Relaxed structures from a DFT study of the reaction GeH3* → GeH2* + H* (decomposition of an adsorbed fragment; the group's H moves to a surface Si atom that is three or more bonds from its site, and its Ge atom bonds to a surface Si atom that is two bonds from its site) at the two atoms of one dimer (Si-GeH3 and Ge-H) on otherwise clean Si(001)-2×1

They can include metastable forms and reference structures, such as a clean host or a free molecule. Learned potentials proposed many of the starting structures, and made any amorphous part.

A slab (Ge2H36Si111), relaxed in r2SCAN+rVV10 with the first 64 atoms held:
149
Lattice="15.3748 0 0 0 15.3748 0 0 0 25" pbc="T T F"
H 1.922 0.789 6
H 5.766 0.789 6
H 9.609 0.789 6
H 13.453 0.789 6
H 1.922 3.055 6
H 5.766 3.055 6
H 9.609 3.055 6
H 13.453 3.055 6
H 1.922 4.633 6
H 5.766 4.633 6
H 9.609 4.633 6
H 13.453 4.633 6
H 1.922 6.899 6
H 5.766 6.899 6
H 9.609 6.899 6
H 13.453 6.899 6
H 1.922 8.476 6
H 5.766 8.476 6
H 9.609 8.476 6
H 13.453 8.476 6
H 1.922 10.742 6
H 5.766 10.742 6
H 9.609 10.742 6
H 13.453 10.742 6
H 1.922 12.32 6
H 5.766 12.32 6
H 9.609 12.32 6
H 13.453 12.32 6
H 1.922 14.586 6
H 5.766 14.586 6
H 9.609 14.586 6
H 13.453 14.586 6
Si 1.922 1.922 6.968
Si 5.766 1.922 6.968
Si 9.609 1.922 6.968
Si 13.453 1.922 6.968
Si 1.922 5.766 6.968
Si 5.766 5.766 6.968
Si 9.609 5.766 6.968
Si 13.453 5.766 6.968
Si 1.922 9.609 6.968
Si 5.766 9.609 6.968
Si 9.609 9.609 6.968
Si 13.453 9.609 6.968
Si 1.922 13.453 6.968
Si 5.766 13.453 6.968
Si 9.609 13.453 6.968
Si 13.453 13.453 6.968
Si 0 1.922 8.327
Si 3.844 1.922 8.327
Si 7.687 1.922 8.327
Si 11.531 1.922 8.327
Si 0 5.766 8.327
Si 3.844 5.766 8.327
Si 7.687 5.766 8.327
Si 11.531 5.766 8.327
Si 0 9.609 8.327
Si 3.844 9.609 8.327
Si 7.687 9.609 8.327
Si 11.531 9.609 8.327
Si 0 13.453 8.327
Si 3.844 13.453 8.327
Si 7.687 13.453 8.327
Si 11.531 13.453 8.327
Si 7.667 -0.001 9.699
Si 3.866 3.846 9.692
Si 7.631 3.845 9.695
Si 11.527 3.846 9.704
Si 15.314 3.845 9.675
Si 3.891 7.681 9.665
Si 7.663 7.682 9.672
Si 11.603 7.673 9.668
Si 15.356 7.686 9.686
Si 3.865 11.537 9.675
Si 7.652 11.54 9.688
Si 11.585 11.545 9.662
Si 15.334 11.534 9.671
Si 3.902 15.373 9.685
Si 11.547 15.367 9.716
Si 15.339 15.372 9.689
Si 1.94 0.001 10.936
Si 1.89 3.846 10.938
Si 9.642 7.642 10.9
Si 1.951 7.688 10.94
Si 1.904 11.53 10.94
Si 9.64 11.569 10.918
Si 9.562 3.863 11.001
Si 9.593 15.354 11.03
Si 13.43 3.851 11.128
Si 5.769 7.671 11.102
Si 13.479 7.681 11.138
Si 5.741 11.545 11.116
Si 13.459 11.532 11.118
Si 5.745 3.855 11.157
Si 5.787 15.37 11.153
Si 13.454 15.367 11.154
Si 9.717 9.602 12.101
Si 1.911 1.923 12.261
Si 9.587 1.926 12.333
Si 1.913 5.766 12.267
Si 9.57 5.795 12.329
Si 1.944 9.609 12.27
Si 1.921 13.455 12.263
Si 9.576 13.418 12.379
Si 13.465 1.933 12.536
Si 5.75 9.603 12.461
Si 13.485 9.617 12.519
Si 5.735 1.925 12.555
Si 5.762 5.787 12.562
Si 13.442 5.763 12.55
Si 5.755 13.439 12.566
Si 13.471 13.431 12.554
Si 7.874 9.608 13.457
Si 11.437 9.654 13.691
Si 3.713 1.816 13.803
Si 0.105 2.031 13.801
Si 11.449 1.994 13.784
Si 0.097 5.658 13.801
Si 11.403 5.761 13.789
Si 3.729 5.879 13.8
Si 3.771 9.501 13.798
Si 0.121 9.717 13.792
Si 0.118 13.331 13.809
Si 3.726 13.562 13.8
Si 7.724 1.993 13.859
Si 7.76 5.84 13.87
Si 7.734 13.308 13.895
Si 11.474 13.354 13.858
Si 2.847 3.852 14.541
Si 0.993 7.686 14.53
Si 2.868 11.523 14.533
Si 0.983 15.37 14.535
Si 10.717 15.36 14.685
Si 8.44 15.356 14.776
Si 10.771 3.868 15.034
Ge 10.807 7.748 14.99
Si 8.364 7.893 14.971
Si 8.425 11.295 14.994
Si 8.358 3.901 15.067
Si 10.828 11.447 15.054
Si 3.205 0 15.264
Si 0.623 3.846 15.26
Si 3.219 7.693 15.257
Si 0.645 11.517 15.266
H 11.344 3.867 16.411
H 11.365 7.8 16.42
H 6.081 9.62 16.577
Ge 7.619 9.595 16.586
H 8.094 9.578 18.046

A slab (Ge2H36Si111), relaxed in r2SCAN+rVV10 with the first 64 atoms held:
149
Lattice="15.3748 0 0 0 15.3748 0 0 0 25" pbc="T T F"
H 1.922 0.789 6
H 5.766 0.789 6
H 9.609 0.789 6
H 13.453 0.789 6
H 1.922 3.055 6
H 5.766 3.055 6
H 9.609 3.055 6
H 13.453 3.055 6
H 1.922 4.633 6
H 5.766 4.633 6
H 9.609 4.633 6
H 13.453 4.633 6
H 1.922 6.899 6
H 5.766 6.899 6
H 9.609 6.899 6
H 13.453 6.899 6
H 1.922 8.476 6
H 5.766 8.476 6
H 9.609 8.476 6
H 13.453 8.476 6
H 1.922 10.742 6
H 5.766 10.742 6
H 9.609 10.742 6
H 13.453 10.742 6
H 1.922 12.32 6
H 5.766 12.32 6
H 9.609 12.32 6
H 13.453 12.32 6
H 1.922 14.586 6
H 5.766 14.586 6
H 9.609 14.586 6
H 13.453 14.586 6
Si 1.922 1.922 6.968
Si 5.766 1.922 6.968
Si 9.609 1.922 6.968
Si 13.453 1.922 6.968
Si 1.922 5.766 6.968
Si 5.766 5.766 6.968
Si 9.609 5.766 6.968
Si 13.453 5.766 6.968
Si 1.922 9.609 6.968
Si 5.766 9.609 6.968
Si 9.609 9.609 6.968
Si 13.453 9.609 6.968
Si 1.922 13.453 6.968
Si 5.766 13.453 6.968
Si 9.609 13.453 6.968
Si 13.453 13.453 6.968
Si 0 1.922 8.327
Si 3.844 1.922 8.327
Si 7.687 1.922 8.327
Si 11.531 1.922 8.327
Si 0 5.766 8.327
Si 3.844 5.766 8.327
Si 7.687 5.766 8.327
Si 11.531 5.766 8.327
Si 0 9.609 8.327
Si 3.844 9.609 8.327
Si 7.687 9.609 8.327
Si 11.531 9.609 8.327
Si 0 13.453 8.327
Si 3.844 13.453 8.327
Si 7.687 13.453 8.327
Si 11.531 13.453 8.327
Si 15.34 -0.001 9.691
Si 3.867 3.847 9.694
Si 7.636 3.847 9.694
Si 15.312 3.845 9.677
Si 11.532 3.851 9.699
Si 3.892 7.681 9.665
Si 7.665 7.682 9.674
Si 11.599 7.673 9.671
Si 15.357 7.685 9.684
Si 3.865 11.538 9.677
Si 7.647 11.535 9.682
Si 11.579 11.544 9.662
Si 15.331 11.534 9.672
Si 3.901 15.372 9.685
Si 7.669 15.371 9.699
Si 11.548 15.368 9.715
Si 1.941 0.001 10.938
Si 1.89 3.843 10.939
Si 9.64 7.643 10.913
Si 1.951 7.686 10.939
Si 1.903 11.531 10.939
Si 9.629 11.568 10.912
Si 9.572 3.867 10.992
Si 9.595 15.355 11.029
Si 13.428 3.848 11.132
Si 5.769 7.671 11.103
Si 13.48 7.681 11.135
Si 5.743 11.548 11.12
Si 13.453 11.537 11.117
Si 5.786 15.367 11.149
Si 5.75 3.852 11.157
Si 13.455 15.373 11.153
Si 9.717 9.607 12.11
Si 1.912 1.921 12.267
Si 9.589 1.939 12.309
Si 1.912 5.765 12.266
Si 9.569 5.793 12.336
Si 1.945 9.608 12.266
Si 1.917 13.454 12.264
Si 9.572 13.404 12.361
Si 13.451 1.931 12.547
Si 13.446 5.764 12.549
Si 5.747 9.603 12.461
Si 13.498 9.618 12.512
Si 5.745 1.919 12.551
Si 5.758 5.786 12.564
Si 5.76 13.444 12.572
Si 13.459 13.438 12.552
Si 7.869 9.605 13.463
Si 11.455 9.625 13.691
Si 3.722 1.813 13.804
Si 0.099 2.03 13.803
Si 7.76 1.951 13.813
Si 11.419 1.956 13.789
Si 0.099 5.656 13.805
Si 11.409 5.764 13.79
Si 3.725 5.879 13.8
Si 3.767 9.5 13.799
Si 0.128 9.717 13.792
Si 0.11 13.336 13.805
Si 11.437 13.416 13.822
Si 3.726 13.565 13.801
Si 7.751 5.854 13.883
Si 7.751 13.349 13.899
Si 2.849 3.848 14.538
Si 0.994 7.684 14.532
Si 2.867 11.526 14.531
Si 0.979 15.373 14.538
Si 10.753 0.001 14.875
Si 10.777 11.47 14.931
Si 8.444 15.359 14.889
Si 8.402 3.881 14.987
Si 10.802 3.861 15.025
Ge 10.81 7.74 15.002
Si 8.37 7.898 14.983
Si 8.388 11.309 14.989
Si 3.202 0 15.265
Si 0.625 3.843 15.262
Si 3.22 7.692 15.261
Si 0.643 11.522 15.263
H 11.339 3.863 16.416
H 11.372 7.795 16.43
H 6.089 9.621 16.6
Ge 7.626 9.603 16.594
H 8.115 9.594 18.05

A slab (Ge2H36Si111), relaxed in r2SCAN+rVV10 with the first 64 atoms held:
149
Lattice="15.3748 0 0 0 15.3748 0 0 0 25" pbc="T T F"
H 1.922 0.789 6
H 5.766 0.789 6
H 9.609 0.789 6
H 13.453 0.789 6
H 1.922 3.055 6
H 5.766 3.055 6
H 9.609 3.055 6
H 13.453 3.055 6
H 1.922 4.633 6
H 5.766 4.633 6
H 9.609 4.633 6
H 13.453 4.633 6
H 1.922 6.899 6
H 5.766 6.899 6
H 9.609 6.899 6
H 13.453 6.899 6
H 1.922 8.476 6
H 5.766 8.476 6
H 9.609 8.476 6
H 13.453 8.476 6
H 1.922 10.742 6
H 5.766 10.742 6
H 9.609 10.742 6
H 13.453 10.742 6
H 1.922 12.32 6
H 5.766 12.32 6
H 9.609 12.32 6
H 13.453 12.32 6
H 1.922 14.586 6
H 5.766 14.586 6
H 9.609 14.586 6
H 13.453 14.586 6
Si 1.922 1.922 6.968
Si 5.766 1.922 6.968
Si 9.609 1.922 6.968
Si 13.453 1.922 6.968
Si 1.922 5.766 6.968
Si 5.766 5.766 6.968
Si 9.609 5.766 6.968
Si 13.453 5.766 6.968
Si 1.922 9.609 6.968
Si 5.766 9.609 6.968
Si 9.609 9.609 6.968
Si 13.453 9.609 6.968
Si 1.922 13.453 6.968
Si 5.766 13.453 6.968
Si 9.609 13.453 6.968
Si 13.453 13.453 6.968
Si 0 1.922 8.327
Si 3.844 1.922 8.327
Si 7.687 1.922 8.327
Si 11.531 1.922 8.327
Si 0 5.766 8.327
Si 3.844 5.766 8.327
Si 7.687 5.766 8.327
Si 11.531 5.766 8.327
Si 0 9.609 8.327
Si 3.844 9.609 8.327
Si 7.687 9.609 8.327
Si 11.531 9.609 8.327
Si 0 13.453 8.327
Si 3.844 13.453 8.327
Si 7.687 13.453 8.327
Si 11.531 13.453 8.327
Si 3.902 0.001 9.69
Si 7.67 0.004 9.697
Si 11.563 0.008 9.707
Si 15.348 0 9.692
Si 3.859 3.839 9.679
Si 7.647 3.839 9.677
Si 11.575 3.828 9.663
Si 15.337 3.841 9.686
Si 3.886 7.696 9.669
Si 7.663 7.692 9.668
Si 11.599 7.7 9.664
Si 15.351 7.69 9.675
Si 3.866 11.526 9.698
Si 7.637 11.53 9.691
Si 11.525 11.525 9.698
Si 15.321 11.53 9.689
Si 9.623 3.811 10.915
Si 1.935 7.687 10.938
Si 9.642 7.727 10.899
Si 1.945 15.372 10.949
Si 9.611 0.025 11.008
Si 1.909 3.841 10.973
Si 1.898 11.533 10.968
Si 9.567 11.504 10.998
Si 5.745 3.816 11.105
Si 13.444 3.821 11.122
Si 5.771 7.712 11.101
Si 13.476 7.691 11.127
Si 13.418 11.541 11.129
Si 5.793 0 11.154
Si 13.464 0.001 11.152
Si 5.756 11.532 11.151
Si 9.723 5.773 12.108
Si 1.924 1.913 12.284
Si 1.934 5.787 12.28
Si 1.903 9.59 12.273
Si 9.549 9.566 12.33
Si 9.584 13.449 12.296
Si 1.919 13.458 12.287
Si 9.592 1.971 12.356
Si 5.771 5.763 12.43
Si 13.478 5.751 12.494
Si 13.435 9.617 12.522
Si 5.761 1.927 12.566
Si 13.437 1.921 12.564
Si 5.807 9.605 12.557
Si 5.763 13.452 12.565
Si 13.437 13.45 12.553
Si 7.874 5.778 13.457
Si 11.457 5.731 13.69
Si 3.798 5.786 13.749
Si 3.759 9.593 13.747
Si 3.739 1.795 13.811
Si 11.418 1.887 13.842
Si 0.099 2.011 13.796
Si 0.095 5.647 13.773
Si 11.418 9.568 13.782
Si 0.071 9.717 13.781
Si 7.779 13.342 13.835
Si 0.091 13.361 13.801
Si 11.412 13.542 13.814
Si 3.737 13.577 13.818
Si 7.747 2.04 13.895
Si 7.783 9.589 13.918
Si 2.86 3.809 14.531
Si 2.824 11.572 14.527
Si 0.987 15.373 14.536
Si 0.755 7.682 14.626
Si 10.487 11.544 14.561
Si 8.659 15.372 14.587
Si 10.809 3.873 14.913
Si 8.434 4.072 14.973
Si 8.34 7.493 14.977
Ge 10.783 7.607 15.011
Si 3.103 7.687 14.961
Si 10.884 0.012 15.193
Si 0.64 3.837 15.223
Si 0.608 11.532 15.231
Si 3.208 0.001 15.284
Si 8.28 11.501 15.267
H 11.354 7.587 16.436
H 3.523 7.688 16.39
H 6.097 5.709 16.576
Ge 7.636 5.757 16.583
H 8.106 5.762 18.045

A slab (Ge2H36Si111), relaxed in r2SCAN+rVV10 with the first 64 atoms held:
149
Lattice="15.3748 0 0 0 15.3748 0 0 0 25" pbc="T T F"
H 1.922 0.789 6
H 5.766 0.789 6
H 9.609 0.789 6
H 13.453 0.789 6
H 1.922 3.055 6
H 5.766 3.055 6
H 9.609 3.055 6
H 13.453 3.055 6
H 1.922 4.633 6
H 5.766 4.633 6
H 9.609 4.633 6
H 13.453 4.633 6
H 1.922 6.899 6
H 5.766 6.899 6
H 9.609 6.899 6
H 13.453 6.899 6
H 1.922 8.476 6
H 5.766 8.476 6
H 9.609 8.476 6
H 13.453 8.476 6
H 1.922 10.742 6
H 5.766 10.742 6
H 9.609 10.742 6
H 13.453 10.742 6
H 1.922 12.32 6
H 5.766 12.32 6
H 9.609 12.32 6
H 13.453 12.32 6
H 1.922 14.586 6
H 5.766 14.586 6
H 9.609 14.586 6
H 13.453 14.586 6
Si 1.922 1.922 6.968
Si 5.766 1.922 6.968
Si 9.609 1.922 6.968
Si 13.453 1.922 6.968
Si 1.922 5.766 6.968
Si 5.766 5.766 6.968
Si 9.609 5.766 6.968
Si 13.453 5.766 6.968
Si 1.922 9.609 6.968
Si 5.766 9.609 6.968
Si 9.609 9.609 6.968
Si 13.453 9.609 6.968
Si 1.922 13.453 6.968
Si 5.766 13.453 6.968
Si 9.609 13.453 6.968
Si 13.453 13.453 6.968
Si 0 1.922 8.327
Si 3.844 1.922 8.327
Si 7.687 1.922 8.327
Si 11.531 1.922 8.327
Si 0 5.766 8.327
Si 3.844 5.766 8.327
Si 7.687 5.766 8.327
Si 11.531 5.766 8.327
Si 0 9.609 8.327
Si 3.844 9.609 8.327
Si 7.687 9.609 8.327
Si 11.531 9.609 8.327
Si 0 13.453 8.327
Si 3.844 13.453 8.327
Si 7.687 13.453 8.327
Si 11.531 13.453 8.327
Si 3.906 0.001 9.687
Si 7.668 0.003 9.696
Si 11.564 0.008 9.704
Si 15.347 0.001 9.691
Si 3.859 3.835 9.676
Si 7.644 3.839 9.676
Si 11.577 3.829 9.666
Si 15.334 3.84 9.684
Si 3.886 7.696 9.67
Si 7.663 7.692 9.673
Si 11.602 7.699 9.666
Si 15.35 7.689 9.677
Si 3.867 11.53 9.695
Si 7.633 11.529 9.692
Si 11.53 11.524 9.701
Si 15.319 11.531 9.688
Si 1.948 -0.002 10.941
Si 9.618 3.811 10.91
Si 1.936 7.688 10.936
Si 9.644 7.723 10.901
Si 9.609 0.024 10.999
Si 1.909 3.847 10.96
Si 1.899 11.528 10.959
Si 9.566 11.504 10.995
Si 5.742 3.82 11.107
Si 13.447 3.83 11.129
Si 5.768 7.714 11.107
Si 13.476 7.691 11.132
Si 13.422 11.534 11.138
Si 5.792 0.001 11.156
Si 13.462 0.004 11.151
Si 5.751 11.53 11.154
Si 9.717 5.769 12.114
Si 1.919 1.916 12.274
Si 9.593 1.965 12.344
Si 1.913 5.78 12.271
Si 1.882 9.596 12.269
Si 9.546 9.566 12.332
Si 9.588 13.45 12.294
Si 1.917 13.457 12.277
Si 5.755 5.765 12.441
Si 13.497 5.756 12.514
Si 13.455 9.613 12.54
Si 5.758 1.929 12.568
Si 13.432 1.924 12.565
Si 5.787 9.606 12.567
Si 5.759 13.453 12.569
Si 13.437 13.452 12.554
Si 7.865 5.777 13.461
Si 11.457 5.74 13.694
Si 3.73 1.799 13.814
Si 11.404 1.875 13.84
Si 0.096 2.017 13.801
Si 0.124 5.702 13.788
Si 3.769 5.806 13.758
Si 3.731 9.575 13.755
Si 11.422 9.568 13.782
Si 0.1 9.669 13.799
Si 7.781 13.348 13.835
Si 0.091 13.357 13.804
Si 3.729 13.573 13.822
Si 11.411 13.552 13.819
Si 7.75 2.038 13.894
Si 7.774 9.595 13.917
Si 0.983 0 14.544
Si 2.826 3.816 14.524
Si 2.802 11.565 14.534
Si 8.684 0 14.584
Si 10.49 11.547 14.56
Si 10.803 3.872 14.915
Si 0.673 7.684 14.909
Si 8.421 4.073 14.979
Si 8.335 7.498 14.977
Ge 10.775 7.614 15.013
Si 3.058 7.688 14.999
Si 10.902 0.012 15.229
Si 0.614 3.855 15.212
Si 0.59 11.521 15.221
Si 3.207 0.001 15.284
Si 8.284 11.507 15.261
H 11.349 7.597 16.436
H 3.623 7.69 16.378
H 6.095 5.719 16.589
Ge 7.633 5.765 16.588
H 8.113 5.768 18.047

A slab (Ge2H36Si111), relaxed in r2SCAN+rVV10 with the first 64 atoms held:
149
Lattice="15.3748 0 0 0 15.3748 0 0 0 25" pbc="T T F"
H 1.922 0.789 6
H 5.766 0.789 6
H 9.609 0.789 6
H 13.453 0.789 6
H 1.922 3.055 6
H 5.766 3.055 6
H 9.609 3.055 6
H 13.453 3.055 6
H 1.922 4.633 6
H 5.766 4.633 6
H 9.609 4.633 6
H 13.453 4.633 6
H 1.922 6.899 6
H 5.766 6.899 6
H 9.609 6.899 6
H 13.453 6.899 6
H 1.922 8.476 6
H 5.766 8.476 6
H 9.609 8.476 6
H 13.453 8.476 6
H 1.922 10.742 6
H 5.766 10.742 6
H 9.609 10.742 6
H 13.453 10.742 6
H 1.922 12.32 6
H 5.766 12.32 6
H 9.609 12.32 6
H 13.453 12.32 6
H 1.922 14.586 6
H 5.766 14.586 6
H 9.609 14.586 6
H 13.453 14.586 6
Si 1.922 1.922 6.968
Si 5.766 1.922 6.968
Si 9.609 1.922 6.968
Si 13.453 1.922 6.968
Si 1.922 5.766 6.968
Si 5.766 5.766 6.968
Si 9.609 5.766 6.968
Si 13.453 5.766 6.968
Si 1.922 9.609 6.968
Si 5.766 9.609 6.968
Si 9.609 9.609 6.968
Si 13.453 9.609 6.968
Si 1.922 13.453 6.968
Si 5.766 13.453 6.968
Si 9.609 13.453 6.968
Si 13.453 13.453 6.968
Si 0 1.922 8.327
Si 3.844 1.922 8.327
Si 7.687 1.922 8.327
Si 11.531 1.922 8.327
Si 0 5.766 8.327
Si 3.844 5.766 8.327
Si 7.687 5.766 8.327
Si 11.531 5.766 8.327
Si 0 9.609 8.327
Si 3.844 9.609 8.327
Si 7.687 9.609 8.327
Si 11.531 9.609 8.327
Si 0 13.453 8.327
Si 3.844 13.453 8.327
Si 7.687 13.453 8.327
Si 11.531 13.453 8.327
Si 3.906 0.002 9.683
Si 7.683 0.01 9.708
Si 11.562 0.009 9.716
Si 3.861 3.837 9.673
Si 7.635 3.84 9.675
Si 11.576 3.829 9.662
Si 15.331 3.838 9.67
Si 3.891 7.695 9.666
Si 7.658 7.69 9.668
Si 11.594 7.701 9.674
Si 15.356 7.691 9.682
Si 3.868 11.528 9.698
Si 7.638 11.527 9.696
Si 11.536 11.524 9.701
Si 15.31 11.531 9.681
Si 15.345 15.373 9.691
Si 1.903 3.842 10.939
Si 9.614 3.821 10.9
Si 1.949 7.692 10.939
Si 9.629 7.756 10.909
Si 1.889 11.531 10.942
Si 1.947 15.368 10.938
Si 9.621 0.023 11.043
Si 9.576 11.509 10.992
Si 5.736 3.828 11.118
Si 13.451 3.825 11.115
Si 5.77 7.714 11.104
Si 13.48 7.708 11.133
Si 13.429 11.527 11.141
Si 5.793 15.37 11.146
Si 5.753 11.519 11.16
Si 13.465 15.352 11.161
Si 9.685 5.784 12.089
Si 1.92 1.918 12.258
Si 1.942 5.767 12.261
Si 1.913 9.609 12.272
Si 9.585 9.587 12.349
Si 9.636 13.435 12.318
Si 1.917 13.452 12.274
Si 9.572 2.005 12.378
Si 13.48 1.918 12.545
Si 5.73 5.776 12.455
Si 13.519 5.756 12.483
Si 5.743 1.924 12.558
Si 5.78 9.591 12.579
Si 13.425 9.614 12.562
Si 13.425 13.43 12.579
Si 5.766 13.451 12.557
Si 7.846 5.78 13.463
Si 11.472 5.792 13.638
Si 3.72 1.806 13.803
Si 0.123 2.025 13.804
Si 0.131 5.657 13.79
Si 3.758 5.877 13.798
Si 3.735 9.498 13.795
Si 0.09 9.72 13.803
Si 11.399 9.703 13.816
Si 0.095 13.334 13.806
Si 11.404 13.325 13.85
Si 7.795 13.361 13.803
Si 3.736 13.558 13.804
Si 11.487 1.82 13.864
Si 7.713 2.024 13.911
Si 7.78 9.56 13.902
Si 2.862 3.849 14.526
Si 0.99 7.696 14.528
Si 2.857 11.526 14.539
Si 0.987 15.358 14.538
Si 8.644 0 14.6
Si 10.664 3.845 14.563
Si 8.341 4.063 14.99
Si 8.388 7.489 14.962
Ge 10.827 7.663 14.984
Si 8.532 11.486 15.077
Si 10.876 15.295 15.069
Si 0.64 3.847 15.258
Si 3.217 7.688 15.258
Si 0.634 11.525 15.262
Si 10.941 11.493 15.285
Si 3.211 15.368 15.268
H 11.371 7.526 16.416
H 7.86 11.56 16.408
Ge 7.711 5.811 16.619
H 6.178 5.737 16.708
H 8.287 5.777 18.041

A slab (Ge2H36Si111), relaxed in r2SCAN+rVV10 with the first 64 atoms held:
149
Lattice="15.3748 0 0 0 15.3748 0 0 0 25" pbc="T T F"
H 1.922 0.789 6
H 5.766 0.789 6
H 9.609 0.789 6
H 13.453 0.789 6
H 1.922 3.055 6
H 5.766 3.055 6
H 9.609 3.055 6
H 13.453 3.055 6
H 1.922 4.633 6
H 5.766 4.633 6
H 9.609 4.633 6
H 13.453 4.633 6
H 1.922 6.899 6
H 5.766 6.899 6
H 9.609 6.899 6
H 13.453 6.899 6
H 1.922 8.476 6
H 5.766 8.476 6
H 9.609 8.476 6
H 13.453 8.476 6
H 1.922 10.742 6
H 5.766 10.742 6
H 9.609 10.742 6
H 13.453 10.742 6
H 1.922 12.32 6
H 5.766 12.32 6
H 9.609 12.32 6
H 13.453 12.32 6
H 1.922 14.586 6
H 5.766 14.586 6
H 9.609 14.586 6
H 13.453 14.586 6
Si 1.922 1.922 6.968
Si 5.766 1.922 6.968
Si 9.609 1.922 6.968
Si 13.453 1.922 6.968
Si 1.922 5.766 6.968
Si 5.766 5.766 6.968
Si 9.609 5.766 6.968
Si 13.453 5.766 6.968
Si 1.922 9.609 6.968
Si 5.766 9.609 6.968
Si 9.609 9.609 6.968
Si 13.453 9.609 6.968
Si 1.922 13.453 6.968
Si 5.766 13.453 6.968
Si 9.609 13.453 6.968
Si 13.453 13.453 6.968
Si 0 1.922 8.327
Si 3.844 1.922 8.327
Si 7.687 1.922 8.327
Si 11.531 1.922 8.327
Si 0 5.766 8.327
Si 3.844 5.766 8.327
Si 7.687 5.766 8.327
Si 11.531 5.766 8.327
Si 0 9.609 8.327
Si 3.844 9.609 8.327
Si 7.687 9.609 8.327
Si 11.531 9.609 8.327
Si 0 13.453 8.327
Si 3.844 13.453 8.327
Si 7.687 13.453 8.327
Si 11.531 13.453 8.327
Si 3.909 0.001 9.685
Si 15.349 0.002 9.689
Si 3.864 3.847 9.697
Si 7.628 3.846 9.697
Si 11.521 3.846 9.709
Si 15.303 3.844 9.683
Si 3.895 7.679 9.668
Si 7.66 7.683 9.672
Si 11.599 7.675 9.668
Si 15.361 7.684 9.681
Si 3.858 11.538 9.671
Si 7.631 11.536 9.672
Si 11.578 11.545 9.66
Si 15.329 11.538 9.67
Si 7.684 15.364 9.711
Si 11.568 15.365 9.711
Si 1.949 0.009 10.938
Si 1.883 3.845 10.94
Si 9.638 7.605 10.902
Si 1.952 7.684 10.939
Si 1.9 11.534 10.938
Si 9.613 11.547 10.89
Si 9.556 3.844 11.005
Si 9.631 15.347 11.035
Si 13.417 3.847 11.144
Si 5.771 7.658 11.111
Si 13.483 7.672 11.126
Si 5.732 11.552 11.113
Si 13.449 11.554 11.117
Si 5.795 0.015 11.154
Si 13.469 0.023 11.153
Si 5.744 3.857 11.163
Si 9.676 9.582 12.077
Si 1.912 1.926 12.273
Si 9.592 1.911 12.342
Si 1.913 5.766 12.271
Si 9.551 5.778 12.347
Si 1.94 9.611 12.26
Si 1.918 13.459 12.257
Si 5.725 9.605 12.448
Si 9.575 13.356 12.369
Si 13.517 9.622 12.481
Si 13.472 13.464 12.547
Si 5.772 1.934 12.572
Si 13.421 1.94 12.577
Si 5.789 5.781 12.587
Si 13.43 5.768 12.557
Si 5.74 13.457 12.551
Si 7.839 9.606 13.456
Si 11.462 9.608 13.625
Si 3.731 1.826 13.803
Si 0.09 2.04 13.807
Si 11.388 1.957 13.835
Si 0.09 5.659 13.803
Si 11.391 5.751 13.798
Si 3.737 5.877 13.796
Si 3.757 9.504 13.797
Si 0.127 9.72 13.79
Si 0.118 13.353 13.802
Si 3.72 13.573 13.801
Si 7.766 2.101 13.879
Si 7.781 5.749 13.922
Si 7.716 13.385 13.885
Si 11.482 13.61 13.87
Si 0.986 0.017 14.539
Si 2.849 3.854 14.543
Si 0.992 7.683 14.529
Si 2.861 11.531 14.525
Si 10.659 11.574 14.529
Si 8.625 0.061 14.588
Si 8.345 7.876 14.947
Ge 10.781 7.756 14.983
Si 8.34 11.34 14.969
Si 10.714 3.874 15.057
Si 10.868 0.076 15.181
Si 3.209 0.012 15.264
Si 0.624 3.851 15.263
Si 3.218 7.691 15.254
Si 0.637 11.531 15.256
Si 8.289 3.902 15.35
H 11.398 3.882 16.385
H 11.355 7.869 16.403
Ge 7.713 9.585 16.6
H 6.181 9.681 16.694
H 8.29 9.628 18.022
